Relaxed surfaces of NbRh4Be3 (P4/mmm)

Miller indices refer to the conventional cell with roughly a = 4.1 Å, c = 5.9 Å. A slab's termination, or an adsorbate's site, needn't be the most stable one. Unless it was free, the lattice is the bulk crystal's, which may come from another functional.

A (112) slab with H added as an adsorbate (12 Be, 1 H, 4 Nb and 16 Rh atoms), relaxed in RPBE with the first 16 atoms held:
33
Lattice="5.793 0 0 0 8.3097 0 0 0 21.1591" pbc="T T F"
Rh 1.428 2.068 6.16
Rh 4.365 2.068 6.16
Nb 0 4.306 6.165
Be 2.896 0.134 6.334
Be 2.896 4.281 6.298
Be 0 0.046 6.433
Rh 1.503 6.386 6.353
Rh 4.29 6.386 6.353
Be 0 2.222 8.205
Nb 2.896 2.263 8.186
Be 0 6.433 8.201
Rh 1.458 0.094 8.286
Rh 4.335 0.094 8.286
Rh 1.434 4.411 8.335
Rh 4.359 4.411 8.335
Be 2.896 6.408 8.307
Be 0 4.387 10.344
Rh 1.467 6.388 10.33
Rh 4.326 6.388 10.33
Be 2.896 0.244 10.416
Rh 1.434 2.376 10.381
Rh 4.359 2.376 10.381
Be 2.896 4.349 10.446
Nb 0 0.215 10.461
Be 2.896 2.422 12.218
Rh 1.397 4.398 12.297
Rh 4.396 4.398 12.297
Be 0 6.461 12.324
Be 0 2.333 12.367
Rh 1.446 0.396 12.542
Rh 4.347 0.396 12.542
Nb 2.896 6.469 12.506
H 0 0.89 13.522

A (112) slab with H added as an adsorbate (12 Be, 1 H, 4 Nb and 16 Rh atoms), relaxed in RPBE with the first 16 atoms held:
33
Lattice="5.793 0 0 0 8.3097 0 0 0 21.1591" pbc="T T F"
Rh 1.428 2.068 6.16
Rh 4.365 2.068 6.16
Nb 0 4.306 6.165
Be 2.896 0.134 6.334
Be 2.896 4.281 6.298
Be 0 0.046 6.433
Rh 1.503 6.386 6.353
Rh 4.29 6.386 6.353
Be 0 2.222 8.205
Nb 2.896 2.263 8.186
Be 0 6.433 8.201
Rh 1.458 0.094 8.286
Rh 4.335 0.094 8.286
Rh 1.434 4.411 8.335
Rh 4.359 4.411 8.335
Be 2.896 6.408 8.307
Rh 1.469 6.384 10.322
Rh 4.339 6.395 10.345
Rh 1.432 2.391 10.386
Rh 4.354 2.393 10.363
Be 5.788 4.393 10.354
Nb 0.002 0.227 10.46
Be 2.894 0.273 10.45
Be 2.907 4.363 10.452
Be 2.911 2.441 12.218
Be 5.766 2.356 12.311
Rh 1.398 4.407 12.306
Rh 4.4 4.408 12.318
Be 0.015 6.524 12.386
Rh 4.3 0.425 12.481
Rh 1.439 0.467 12.516
Nb 2.875 6.471 12.504
H 1.131 7.369 13.514

A (112) slab with H added as an adsorbate (12 Be, 1 H, 4 Nb and 16 Rh atoms), relaxed in RPBE with the first 16 atoms held:
33
Lattice="5.793 0 0 0 8.3097 0 0 0 21.1591" pbc="T T F"
Rh 1.428 2.068 6.16
Rh 4.365 2.068 6.16
Nb 0 4.306 6.165
Be 2.896 0.134 6.334
Be 2.896 4.281 6.298
Be 0 0.046 6.433
Rh 1.503 6.386 6.353
Rh 4.29 6.386 6.353
Be 0 2.222 8.205
Nb 2.896 2.263 8.186
Be 0 6.433 8.201
Rh 1.458 0.094 8.286
Rh 4.335 0.094 8.286
Rh 1.434 4.411 8.335
Rh 4.359 4.411 8.335
Be 2.896 6.408 8.307
Rh 1.462 6.384 10.323
Rh 4.331 6.384 10.323
Rh 1.436 2.393 10.36
Rh 4.357 2.393 10.36
Be 0 4.389 10.35
Nb 0 0.23 10.5
Be 2.896 0.282 10.472
Be 2.896 4.36 10.453
Be 2.896 2.455 12.222
Be 0 2.311 12.297
Rh 1.384 4.396 12.309
Rh 4.409 4.396 12.309
Be 0 6.467 12.304
Rh 1.508 0.493 12.512
Rh 4.285 0.493 12.512
Nb 2.896 6.438 12.487
H 2.896 8.056 13.652

A (112) slab with OH added as an adsorbate (12 Be, 1 H, 4 Nb, 1 O and 16 Rh atoms), relaxed in RPBE with the first 16 atoms held:
34
Lattice="5.793 0 0 0 8.3097 0 0 0 21.1591" pbc="T T F"
Rh 1.428 2.068 6.16
Rh 4.365 2.068 6.16
Nb 0 4.306 6.165
Be 2.896 0.134 6.334
Be 2.896 4.281 6.298
Be 0 0.046 6.433
Rh 1.503 6.386 6.353
Rh 4.29 6.386 6.353
Be 0 2.222 8.205
Nb 2.896 2.263 8.186
Be 0 6.433 8.201
Rh 1.458 0.094 8.286
Rh 4.335 0.094 8.286
Rh 1.434 4.411 8.335
Rh 4.359 4.411 8.335
Be 2.896 6.408 8.307
Rh 1.492 6.378 10.347
Rh 4.317 6.376 10.328
Be 2.899 0.197 10.416
Nb 5.791 0.199 10.435
Rh 1.435 2.38 10.351
Rh 4.353 2.38 10.357
Be 0 4.407 10.364
Be 2.893 4.377 10.441
Be 2.893 2.377 12.21
Be 5.786 6.409 12.207
Be 5.791 2.29 12.289
Rh 1.409 4.35 12.288
Rh 4.363 4.364 12.286
Rh 1.502 0.343 12.411
Rh 4.293 0.338 12.415
Nb 2.886 6.387 12.868
O 2.817 6.512 14.772
H 2.26 6.9 15.462

A (112) slab with OH added as an adsorbate (12 Be, 1 H, 4 Nb, 1 O and 16 Rh atoms), relaxed in RPBE with the first 16 atoms held:
34
Lattice="5.793 0 0 0 8.3097 0 0 0 21.1591" pbc="T T F"
Rh 1.428 2.068 6.16
Rh 4.365 2.068 6.16
Nb 0 4.306 6.165
Be 2.896 0.134 6.334
Be 2.896 4.281 6.298
Be 0 0.046 6.433
Rh 1.503 6.386 6.353
Rh 4.29 6.386 6.353
Be 0 2.222 8.205
Nb 2.896 2.263 8.186
Be 0 6.433 8.201
Rh 1.458 0.094 8.286
Rh 4.335 0.094 8.286
Rh 1.434 4.411 8.335
Rh 4.359 4.411 8.335
Be 2.896 6.408 8.307
Rh 4.358 2.379 10.346
Rh 4.304 6.396 10.318
Be 2.896 0.232 10.437
Rh 1.438 2.387 10.361
Be 2.91 4.37 10.43
Be 5.779 4.398 10.351
Rh 1.47 6.386 10.351
Nb 0.029 0.216 10.472
Be 2.919 2.442 12.2
Be 5.696 6.346 12.184
Be 5.777 2.332 12.289
Rh 1.409 4.389 12.294
Rh 4.372 4.371 12.303
Rh 4.323 0.397 12.423
Rh 1.524 0.569 12.498
Nb 2.842 6.415 12.647
O 2.206 7.419 14.266
H 1.483 7.09 14.827

A (112) slab (12 Be, 4 Nb and 16 Rh atoms), relaxed in RPBE with the first 16 atoms held:
32
Lattice="5.793 0 0 0 8.3097 0 0 0 21.1591" pbc="T T F"
Rh 1.428 2.068 6.16
Rh 4.365 2.068 6.16
Nb 0 4.306 6.165
Be 2.896 0.134 6.334
Be 2.896 4.281 6.298
Be 0 0.046 6.433
Rh 1.503 6.386 6.353
Rh 4.29 6.386 6.353
Be 0 2.222 8.205
Nb 2.896 2.263 8.186
Be 0 6.433 8.201
Rh 1.458 0.094 8.286
Rh 4.335 0.094 8.286
Rh 1.434 4.411 8.335
Rh 4.359 4.411 8.335
Be 2.896 6.408 8.307
Rh 1.462 6.376 10.325
Rh 4.332 6.376 10.324
Rh 1.44 2.381 10.371
Rh 4.354 2.381 10.371
Be 0 4.378 10.353
Nb 0 0.215 10.471
Be 2.897 0.25 10.451
Be 2.897 4.356 10.456
Be 2.897 2.426 12.226
Be 0.001 2.334 12.321
Rh 1.393 4.394 12.306
Rh 4.401 4.393 12.306
Be 0.001 6.5 12.353
Rh 1.473 0.4 12.494
Rh 4.321 0.402 12.496
Nb 2.898 6.466 12.493

A (100) slab (6 Be, 2 Nb and 8 Rh atoms), relaxed in RPBE with the first 8 atoms held:
16
Lattice="4.0963 0 0 0 5.9575 0 0 0 20.9244" pbc="T T F"
Be 2.048 0 9.438
Rh 0 1.596 9.438
Be 2.048 2.979 9.438
Rh 0 4.361 9.438
Nb 0 0 11.486
Rh 2.048 1.596 11.486
Be 0 2.979 11.486
Rh 2.048 4.361 11.486
Nb 0 0 7.312
Be 0 2.979 7.348
Rh 2.048 1.598 7.514
Rh 2.048 4.36 7.514
Be 2.048 0 13.373
Be 2.048 2.979 13.374
Rh 0 1.558 13.484
Rh 0 4.4 13.484

A (100) slab (6 Be, 2 Nb and 8 Rh atoms), relaxed in RPBE with the first 8 atoms held:
16
Lattice="4.0963 0 0 0 5.9575 0 0 0 20.9244" pbc="T T F"
Nb 0 0 6.062
Be 0 2.979 6.098
Rh 2.048 1.598 6.264
Rh 2.048 4.36 6.264
Be 2.048 0 8.188
Rh 0 1.596 8.188
Be 2.048 2.979 8.188
Rh 0 4.361 8.188
Rh 2.048 1.589 10.21
Rh 2.048 4.369 10.21
Nb 0 0 10.28
Be 0 2.979 10.37
Be 2.048 0 12.135
Be 2.048 2.979 12.107
Rh 0 1.553 12.266
Rh 0 4.404 12.266

A (100) slab (6 Be, 2 Nb and 8 Rh atoms), relaxed in RPBE with the first 8 atoms held:
16
Lattice="4.0963 0 0 0 5.9575 0 0 0 20.9244" pbc="T T F"
Rh 0 1.558 6.19
Rh 0 4.4 6.19
Be 2.048 0 6.301
Be 2.048 2.979 6.3
Nb 0 0 8.188
Rh 2.048 1.596 8.188
Be 0 2.979 8.188
Rh 2.048 4.361 8.188
Be 2.048 2.979 10.18
Be 2.048 0 10.291
Rh 0 1.566 10.273
Rh 0 4.391 10.273
Rh 2.048 1.608 12.176
Rh 2.048 4.349 12.176
Be 0 2.979 12.341
Nb 0 0 12.406

A (100) slab with H added as an adsorbate (12 Be, 1 H, 4 Nb and 16 Rh atoms), relaxed in RPBE with the first 16 atoms held:
33
Lattice="4.0963 5.9575 0 -4.0963 5.9575 0 0 0 20.9244" pbc="T T F"
Nb 0 0 6.062
Be 0 2.979 6.098
Nb 0 5.957 6.062
Be 0 8.936 6.098
Rh -2.048 4.36 6.264
Rh 2.048 4.36 6.264
Rh -2.048 7.555 6.264
Rh 2.048 7.555 6.264
Rh 0 1.596 8.188
Be -2.048 2.979 8.188
Be 2.048 2.979 8.188
Rh 0 4.361 8.188
Be -2.048 5.957 8.188
Be 2.048 5.957 8.188
Rh 0 7.554 8.188
Rh 0 10.319 8.188
Rh -2.051 4.365 10.211
Rh 2.052 4.377 10.219
Rh 2.052 7.538 10.219
Rh -2.051 7.55 10.211
Nb -4.091 5.957 10.257
Nb -0.003 5.957 10.278
Be 0.001 2.97 10.356
Be 0.001 8.945 10.356
Be 2.023 2.976 12.104
Be -2.046 5.957 12.141
Be 2.023 8.939 12.104
Be 2.029 5.957 12.159
Rh -0.012 1.506 12.326
Rh -0.02 4.365 12.257
Rh -0.02 7.55 12.257
Rh -0.012 10.409 12.326
H 3.417 5.957 13.142

A (100) slab with H added as an adsorbate (12 Be, 1 H, 4 Nb and 16 Rh atoms), relaxed in RPBE with the first 16 atoms held:
33
Lattice="4.0963 5.9575 0 -4.0963 5.9575 0 0 0 20.9244" pbc="T T F"
Rh 0 1.558 6.19
Rh 0 4.4 6.19
Rh 0 7.515 6.19
Rh 0 10.357 6.19
Be -2.048 2.979 6.3
Be 2.048 2.979 6.3
Be -2.048 5.957 6.301
Be 2.048 5.957 6.301
Nb 0 0 8.188
Be 0 2.979 8.188
Rh -2.048 4.361 8.188
Rh 2.048 4.361 8.188
Nb 0 5.957 8.188
Rh -2.048 7.554 8.188
Rh 2.048 7.554 8.188
Be 0 8.936 8.188
Be 2.048 2.979 10.184
Be 2.047 8.936 10.189
Rh 0.008 1.563 10.277
Rh 0.008 4.394 10.277
Be -2.046 5.948 10.291
Be 2.05 5.967 10.291
Rh -0.013 7.52 10.278
Rh -0.013 10.353 10.278
Rh -2.04 4.346 12.177
Rh 2.054 4.341 12.215
Rh -2.043 7.574 12.215
Rh 2.056 7.569 12.177
Be 0.025 8.936 12.328
Be -0.002 2.979 12.381
Nb 4.089 5.947 12.393
Nb -0.007 5.968 12.393
H 1.456 2.979 13.3

A (100) slab with H added as an adsorbate (12 Be, 1 H, 4 Nb and 16 Rh atoms), relaxed in RPBE with the first 16 atoms held:
33
Lattice="4.0963 5.9575 0 -4.0963 5.9575 0 0 0 20.9244" pbc="T T F"
Rh 0 1.558 6.19
Rh 0 4.4 6.19
Rh 0 7.515 6.19
Rh 0 10.357 6.19
Be -2.048 2.979 6.3
Be 2.048 2.979 6.3
Be -2.048 5.957 6.301
Be 2.048 5.957 6.301
Nb 0 0 8.188
Be 0 2.979 8.188
Rh -2.048 4.361 8.188
Rh 2.048 4.361 8.188
Nb 0 5.957 8.188
Rh -2.048 7.554 8.188
Rh 2.048 7.554 8.188
Be 0 8.936 8.188
Be -2.054 2.986 10.176
Be -2.045 8.937 10.185
Rh -0.001 1.552 10.283
Rh -0.006 4.382 10.275
Be 2.042 5.947 10.293
Be -2.042 5.955 10.29
Rh 0.024 7.536 10.274
Rh -0.004 10.365 10.277
Rh 2.036 4.321 12.179
Rh -2.055 4.374 12.176
Rh -2.031 7.55 12.171
Rh 2.025 7.591 12.199
Be -0.006 8.946 12.339
Be -0.004 2.947 12.389
Nb -4.09 5.95 12.407
Nb 0.02 5.959 12.396
H -0.886 1.857 13.419

A (100) slab with OH added as an adsorbate (12 Be, 1 H, 4 Nb, 1 O and 16 Rh atoms), relaxed in RPBE with the first 16 atoms held:
34
Lattice="4.0963 5.9575 0 -4.0963 5.9575 0 0 0 20.9244" pbc="T T F"
Rh 0 1.558 6.19
Rh 0 4.4 6.19
Rh 0 7.515 6.19
Rh 0 10.357 6.19
Be -2.048 2.979 6.3
Be 2.048 2.979 6.3
Be -2.048 5.957 6.301
Be 2.048 5.957 6.301
Nb 0 0 8.188
Be 0 2.979 8.188
Rh -2.048 4.361 8.188
Rh 2.048 4.361 8.188
Nb 0 5.957 8.188
Rh -2.048 7.554 8.188
Rh 2.048 7.554 8.188
Be 0 8.936 8.188
Be -2.047 2.98 10.188
Be 2.047 2.981 10.188
Rh 0 1.534 10.266
Rh 0 4.387 10.255
Be -2.076 5.955 10.289
Be 2.076 5.954 10.289
Rh 0 7.525 10.252
Rh 0 10.367 10.251
Rh -2.047 7.559 12.149
Rh 2.047 7.557 12.15
Rh -2.056 4.373 12.153
Rh 2.055 4.375 12.154
Be 0 2.984 12.253
Be 0.001 8.942 12.256
Nb -0.001 5.963 12.376
Nb 0.002 0.026 12.736
O -0.005 0.096 14.65
H -0.05 0.834 15.276

A (100) slab with OH added as an adsorbate (12 Be, 1 H, 4 Nb, 1 O and 16 Rh atoms), relaxed in RPBE with the first 16 atoms held:
34
Lattice="4.0963 5.9575 0 -4.0963 5.9575 0 0 0 20.9244" pbc="T T F"
Rh 0 1.558 6.19
Rh 0 4.4 6.19
Rh 0 7.515 6.19
Rh 0 10.357 6.19
Be -2.048 2.979 6.3
Be 2.048 2.979 6.3
Be -2.048 5.957 6.301
Be 2.048 5.957 6.301
Nb 0 0 8.188
Be 0 2.979 8.188
Rh -2.048 4.361 8.188
Rh 2.048 4.361 8.188
Nb 0 5.957 8.188
Rh -2.048 7.554 8.188
Rh 2.048 7.554 8.188
Be 0 8.936 8.188
Be -2.04 2.971 10.172
Be 2.042 2.983 10.177
Rh -0.024 7.559 10.244
Rh 0.007 10.369 10.239
Rh 0.006 1.549 10.334
Rh 0 4.374 10.282
Be -2.054 5.983 10.287
Be 2.051 5.981 10.272
Rh 2.091 4.412 12.146
Rh -2.071 4.342 12.155
Rh 1.939 7.549 12.162
Rh -1.932 7.6 12.195
Be 0.006 8.973 12.346
Nb -0.026 5.951 12.375
Nb 0.02 11.859 12.44
Be -0.02 3 12.563
O 0.349 1.823 13.663
H 0.57 2.011 14.59

A (001) slab (6 Be, 2 Nb and 8 Rh atoms), relaxed in RPBE with the first 10 atoms held:
16
Lattice="4.0963 0 0 0 4.0963 0 0 0 25.3127" pbc="T T F"
Be 0 0 6.327
Be 2.048 2.048 6.4
Rh 2.048 0 7.394
Rh 0 2.048 7.394
Nb 0 0 9.119
Be 2.048 2.048 9.119
Rh 2.048 0 10.715
Rh 0 2.048 10.715
Be 0 0 12.097
Be 2.048 2.048 12.097
Rh 2.048 0 13.464
Rh 0 2.048 13.464
Nb 0 0 15.133
Be 2.048 2.048 15.182
Rh 2.048 0 16.622
Rh 0 2.048 16.622

A (001) slab with H added as an adsorbate (12 Be, 1 H, 4 Nb and 16 Rh atoms), relaxed in RPBE with the first 20 atoms held:
33
Lattice="4.0963 4.0963 0 -4.0963 4.0963 0 0 0 25.3127" pbc="T T F"
Be 0 0 6.327
Be 0 4.096 6.327
Be -2.048 2.048 6.4
Be 2.048 2.048 6.4
Rh 0 2.048 7.394
Rh -2.048 4.096 7.394
Rh 2.048 4.096 7.394
Rh 0 6.144 7.394
Nb 0 0 9.119
Be -2.048 2.048 9.119
Be 2.048 2.048 9.119
Nb 0 4.096 9.119
Rh 0 2.048 10.715
Rh -2.048 4.096 10.715
Rh 2.048 4.096 10.715
Rh 0 6.144 10.715
Be 0 0 12.097
Be -2.048 2.048 12.097
Be 2.048 2.048 12.097
Be 0 4.096 12.097
Rh -0.012 2.048 13.502
Rh -2.041 4.119 13.485
Rh 2.056 4.074 13.485
Rh 0.016 6.144 13.453
Be -2.006 2.048 14.837
Be 1.982 2.048 14.876
Nb 0.017 4.19 15.214
Nb 0.017 8.099 15.214
Rh -0.407 2.048 16.56
Rh 2.117 3.548 16.687
Rh -1.979 4.644 16.687
Rh 0.818 6.144 16.727
H -1.877 6.144 17.601

A (001) slab with H added as an adsorbate (12 Be, 1 H, 4 Nb and 16 Rh atoms), relaxed in RPBE with the first 20 atoms held:
33
Lattice="4.0963 4.0963 0 -4.0963 4.0963 0 0 0 25.3127" pbc="T T F"
Be 0 0 6.327
Be 0 4.096 6.327
Be -2.048 2.048 6.4
Be 2.048 2.048 6.4
Rh 0 2.048 7.394
Rh -2.048 4.096 7.394
Rh 2.048 4.096 7.394
Rh 0 6.144 7.394
Nb 0 0 9.119
Be -2.048 2.048 9.119
Be 2.048 2.048 9.119
Nb 0 4.096 9.119
Rh 0 2.048 10.715
Rh -2.048 4.096 10.715
Rh 2.048 4.096 10.715
Rh 0 6.144 10.715
Be 0 0 12.097
Be -2.048 2.048 12.097
Be 2.048 2.048 12.097
Be 0 4.096 12.097
Rh 0 6.144 13.449
Rh 0 2.047 13.497
Rh -2.048 4.096 13.461
Rh 2.048 4.096 13.461
Be -2.005 2.047 15.139
Be 2.005 2.047 15.139
Nb 0 4.142 15.132
Nb 0 8.145 15.132
Rh 0 2.048 16.559
Rh -2.049 4.094 16.627
Rh 2.049 4.094 16.627
Rh 0 6.143 16.65
H 0 2.054 18.167

A (001) slab (12 Be, 4 Nb and 16 Rh atoms), relaxed in RPBE with the first 20 atoms held:
32
Lattice="4.0963 4.0963 0 -4.0963 4.0963 0 0 0 25.3127" pbc="T T F"
Be 0 0 6.327
Be 0 4.096 6.327
Be -2.048 2.048 6.4
Be 2.048 2.048 6.4
Rh 0 2.048 7.394
Rh -2.048 4.096 7.394
Rh 2.048 4.096 7.394
Rh 0 6.144 7.394
Nb 0 0 9.119
Be -2.048 2.048 9.119
Be 2.048 2.048 9.119
Nb 0 4.096 9.119
Rh 0 2.048 10.715
Rh -2.048 4.096 10.715
Rh 2.048 4.096 10.715
Rh 0 6.144 10.715
Be 0 0 12.097
Be -2.048 2.048 12.097
Be 2.048 2.048 12.097
Be 0 4.096 12.097
Rh 0.016 6.144 13.434
Rh -0.015 2.048 13.512
Rh -2.04 4.116 13.481
Rh 2.056 4.077 13.481
Be -1.992 2.048 14.814
Be 1.958 2.048 14.849
Nb 0.023 4.24 15.227
Nb 0.023 8.049 15.227
Rh -0.344 2.048 16.515
Rh 2.138 3.501 16.649
Rh -1.958 4.692 16.649
Rh 0.937 6.144 16.751

A (001) slab with OH added as an adsorbate (12 Be, 1 H, 4 Nb, 1 O and 16 Rh atoms), relaxed in RPBE with the first 20 atoms held:
34
Lattice="4.0963 4.0963 0 -4.0963 4.0963 0 0 0 25.3127" pbc="T T F"
Rh 0 2.048 6.176
Rh -2.048 4.096 6.176
Rh 2.048 4.096 6.176
Rh 0 6.144 6.176
Be -2.048 2.048 7.618
Be 2.048 2.048 7.618
Nb 0 0 7.667
Nb 0 4.096 7.667
Rh 0 2.048 9.333
Rh -2.048 4.096 9.333
Rh 2.048 4.096 9.333
Rh 0 6.144 9.333
Be 0 0 10.715
Be -2.048 2.048 10.715
Be 2.048 2.048 10.715
Be 0 4.096 10.715
Rh 0 2.048 12.097
Rh -2.048 4.096 12.097
Rh 2.048 4.096 12.097
Rh 0 6.144 12.097
Be 2.014 2.097 13.636
Be 2.096 6.089 13.608
Nb -4.019 4.042 13.737
Nb -0.081 4.163 13.727
Rh 2.052 4.098 15.237
Rh 0.01 2.062 15.27
Rh 0.065 6.171 15.531
Rh -2.064 4.044 15.564
Be 2.051 2.077 16.297
Be 0.07 4.067 16.43
Be 2.219 5.934 16.742
Be 3.852 4.276 16.779
O 3.054 5.101 17.958
H -0.483 1.563 18.526

A (001) slab with OH added as an adsorbate (12 Be, 1 H, 4 Nb, 1 O and 16 Rh atoms), relaxed in RPBE with the first 20 atoms held:
34
Lattice="4.0963 4.0963 0 -4.0963 4.0963 0 0 0 25.3127" pbc="T T F"
Rh 0 2.048 6.176
Rh -2.048 4.096 6.176
Rh 2.048 4.096 6.176
Rh 0 6.144 6.176
Be -2.048 2.048 7.618
Be 2.048 2.048 7.618
Nb 0 0 7.667
Nb 0 4.096 7.667
Rh 0 2.048 9.333
Rh -2.048 4.096 9.333
Rh 2.048 4.096 9.333
Rh 0 6.144 9.333
Be 0 0 10.715
Be -2.048 2.048 10.715
Be 2.048 2.048 10.715
Be 0 4.096 10.715
Rh 0 2.048 12.097
Rh -2.048 4.096 12.097
Rh 2.048 4.096 12.097
Rh 0 6.144 12.097
Be 2.05 2.056 13.638
Be 2.047 6.138 13.637
Nb -4.087 4.099 13.716
Nb -0.011 4.096 13.719
Rh 0.004 2.044 15.392
Rh -2.055 4.098 15.409
Rh 2.06 4.099 15.371
Rh 0.005 6.155 15.389
Be 2.053 2.06 16.385
Be 2.051 6.135 16.392
Be 0.015 4.101 16.457
Be 4.069 4.094 16.92
O 3.93 4.089 18.39
H -3.534 4.187 19.014

A (001) slab (12 Be, 4 Nb and 16 Rh atoms), relaxed in RPBE with the first 20 atoms held:
32
Lattice="4.0963 4.0963 0 -4.0963 4.0963 0 0 0 25.3127" pbc="T T F"
Rh 0 2.048 6.176
Rh -2.048 4.096 6.176
Rh 2.048 4.096 6.176
Rh 0 6.144 6.176
Be -2.048 2.048 7.618
Be 2.048 2.048 7.618
Nb 0 0 7.667
Nb 0 4.096 7.667
Rh 0 2.048 9.333
Rh -2.048 4.096 9.333
Rh 2.048 4.096 9.333
Rh 0 6.144 9.333
Be 0 0 10.715
Be -2.048 2.048 10.715
Be 2.048 2.048 10.715
Be 0 4.096 10.715
Rh 0 2.048 12.097
Rh -2.048 4.096 12.097
Rh 2.048 4.096 12.097
Rh 0 6.144 12.097
Be 2.049 6.142 13.648
Be 2.047 2.05 13.65
Nb -4.095 4.095 13.68
Nb -0.003 4.097 13.679
Rh -0.001 2.048 15.401
Rh -2.049 4.096 15.404
Rh 2.047 4.096 15.4
Rh -0.001 6.144 15.403
Be 2.047 2.048 16.397
Be 2.048 6.143 16.395
Be 0 4.095 16.471
Be 4.094 4.097 16.47

A (100) slab (9 Be, 3 Nb and 12 Rh atoms), relaxed in r2SCAN with the first 12 atoms held:
24
Lattice="4.0522 0 0 0 5.8861 0 0 0 24.9104" pbc="T T F"
Rh 0 1.546 6.172
Rh 0 4.34 6.172
Be 2.026 0 6.257
Be 2.026 2.943 6.317
Nb 0 0 8.112
Be 0 2.943 8.05
Rh 2.026 1.57 8.203
Rh 2.026 4.316 8.203
Be 2.026 0 10.192
Rh 0 1.577 10.192
Be 2.026 2.943 10.192
Rh 0 4.309 10.192
Nb 0 0 12.217
Rh 2.026 1.574 12.2
Be 0 2.943 12.232
Rh 2.026 4.312 12.2
Be 2.026 2.943 14.161
Be 2.026 0 14.266
Rh 0 1.546 14.259
Rh 0 4.34 14.259
Rh 2.026 1.596 16.142
Rh 2.026 4.291 16.142
Be 0 2.943 16.328
Nb 0 0 16.372

A (100) slab with H added as an adsorbate (18 Be, 1 H, 6 Nb and 24 Rh atoms), relaxed in r2SCAN with the first 24 atoms held:
49
Lattice="4.0522 5.8861 0 -4.0522 5.8861 0 0 0 24.9104" pbc="T T F"
Rh 0 1.546 6.172
Rh 0 4.34 6.172
Rh 0 7.432 6.172
Rh 0 10.226 6.172
Be -2.026 2.943 6.317
Be 2.026 2.943 6.317
Be -2.026 5.886 6.257
Be 2.026 5.886 6.257
Nb 0 0 8.112
Be 0 2.943 8.05
Nb 0 5.886 8.112
Be 0 8.829 8.05
Rh -2.026 4.316 8.203
Rh 2.026 4.316 8.203
Rh -2.026 7.456 8.203
Rh 2.026 7.456 8.203
Rh 0 1.577 10.192
Be -2.026 2.943 10.192
Be 2.026 2.943 10.192
Rh 0 4.309 10.192
Be -2.026 5.886 10.192
Be 2.026 5.886 10.192
Rh 0 7.463 10.192
Rh 0 10.195 10.192
Nb 0.002 0.002 12.216
Be 0.005 2.943 12.238
Rh -2.025 4.312 12.206
Rh 2.029 4.313 12.198
Nb 0.002 5.884 12.216
Rh -2.023 7.459 12.198
Rh 2.028 7.46 12.206
Be 0.001 8.829 12.233
Be -2.024 2.943 14.167
Be -2.022 8.829 14.16
Rh 0.015 1.546 14.264
Rh 0.015 4.34 14.264
Be -2.023 5.879 14.263
Be 2.029 5.893 14.263
Rh -0.013 7.43 14.262
Rh -0.013 10.228 14.262
Rh -2.015 4.292 16.135
Rh 2.037 7.48 16.135
Rh 2.035 4.287 16.178
Rh -2.017 7.486 16.178
Be 0.034 8.829 16.31
Be -0.006 2.943 16.367
Nb -0.001 5.898 16.367
Nb -0.001 11.76 16.367
H 1.475 2.943 17.266

A (100) slab with H added as an adsorbate (18 Be, 1 H, 6 Nb and 24 Rh atoms), relaxed in r2SCAN with the first 24 atoms held:
49
Lattice="4.0522 5.8861 0 -4.0522 5.8861 0 0 0 24.9104" pbc="T T F"
Nb 0 0 6.036
Nb 0 5.886 6.036
Be 0 2.943 6.078
Be 0 8.829 6.078
Rh -2.026 4.291 6.261
Rh 2.026 4.291 6.261
Rh -2.026 7.481 6.261
Rh 2.026 7.481 6.261
Rh 0 1.546 8.147
Rh 0 4.34 8.147
Be -2.026 5.886 8.139
Be 2.026 5.886 8.139
Rh 0 7.432 8.147
Rh 0 10.226 8.147
Be -2.026 2.943 8.237
Be 2.026 2.943 8.237
Nb 0 0 10.192
Be 0 2.943 10.192
Rh -2.026 4.309 10.192
Rh 2.026 4.309 10.192
Nb 0 5.886 10.192
Rh -2.026 7.463 10.192
Rh 2.026 7.463 10.192
Be 0 8.829 10.192
Rh 0.002 1.581 12.219
Be -2.026 2.943 12.197
Be 2.026 2.943 12.197
Rh -0.001 4.318 12.224
Be -2.022 5.886 12.199
Be 2.024 5.886 12.198
Rh -0.001 7.455 12.224
Rh 0.002 10.191 12.219
Rh -2.03 4.322 14.208
Rh 2.031 4.315 14.203
Rh -2.03 7.45 14.208
Rh 2.031 7.457 14.203
Be -0.001 2.933 14.342
Nb 0.002 5.886 14.309
Nb 4.048 5.886 14.266
Be -0.001 8.839 14.342
Be -2.003 2.94 16.08
Be 2.031 5.886 16.146
Be -2.003 8.833 16.08
Rh 0.014 4.29 16.227
Be -2.012 5.886 16.163
Rh 0.014 7.482 16.227
Rh 0.017 1.489 16.293
Rh 0.017 10.283 16.293
H -3.407 5.886 17.127

A (100) slab with S added as an adsorbate (18 Be, 6 Nb, 24 Rh and 1 S atoms), relaxed in r2SCAN with the first 24 atoms held:
49
Lattice="4.0522 5.8861 0 -4.0522 5.8861 0 0 0 24.9104" pbc="T T F"
Rh 0 1.546 6.172
Rh 0 4.34 6.172
Rh 0 7.432 6.172
Rh 0 10.226 6.172
Be -2.026 2.943 6.317
Be 2.026 2.943 6.317
Be -2.026 5.886 6.257
Be 2.026 5.886 6.257
Nb 0 0 8.112
Be 0 2.943 8.05
Nb 0 5.886 8.112
Be 0 8.829 8.05
Rh -2.026 4.316 8.203
Rh 2.026 4.316 8.203
Rh -2.026 7.456 8.203
Rh 2.026 7.456 8.203
Rh 0 1.577 10.192
Be -2.026 2.943 10.192
Be 2.026 2.943 10.192
Rh 0 4.309 10.192
Be -2.026 5.886 10.192
Be 2.026 5.886 10.192
Rh 0 7.463 10.192
Rh 0 10.195 10.192
Be 0 2.943 12.24
Rh -2.026 4.305 12.191
Rh 2.026 4.324 12.207
Nb -4.041 5.886 12.218
Nb -0.011 5.886 12.217
Rh 2.026 7.448 12.207
Rh -2.026 7.468 12.191
Be 0 8.83 12.239
Be 2.026 2.947 14.119
Be 2.026 8.826 14.119
Be 2.026 5.887 14.235
Rh 0.026 1.541 14.27
Rh -0.026 4.347 14.27
Be -2.026 5.886 14.265
Rh -0.026 7.427 14.27
Rh 0.026 10.233 14.27
Rh 2.026 4.257 16.099
Rh 2.026 7.517 16.099
Rh -2.026 4.244 16.185
Rh -2.026 7.53 16.186
Be 0 2.944 16.295
Be 0 8.83 16.295
Nb 0.069 5.887 16.405
Nb 3.983 5.887 16.405
S -2.026 5.887 17.884
